Relaxed crystal structures

LaRhIn (P-62m), relaxed in r2SCANh:
{"group": "P-62m", "cell": {"a": 7.646, "c": 4.116}, "sites": [["La", "3f", 0.4139, 0, 0], ["Rh", "1a", 0, 0, 0], ["Rh", "2d", "1/3", "2/3", 0.5], ["In", "3g", 0.7562, 0, 0.5]]}
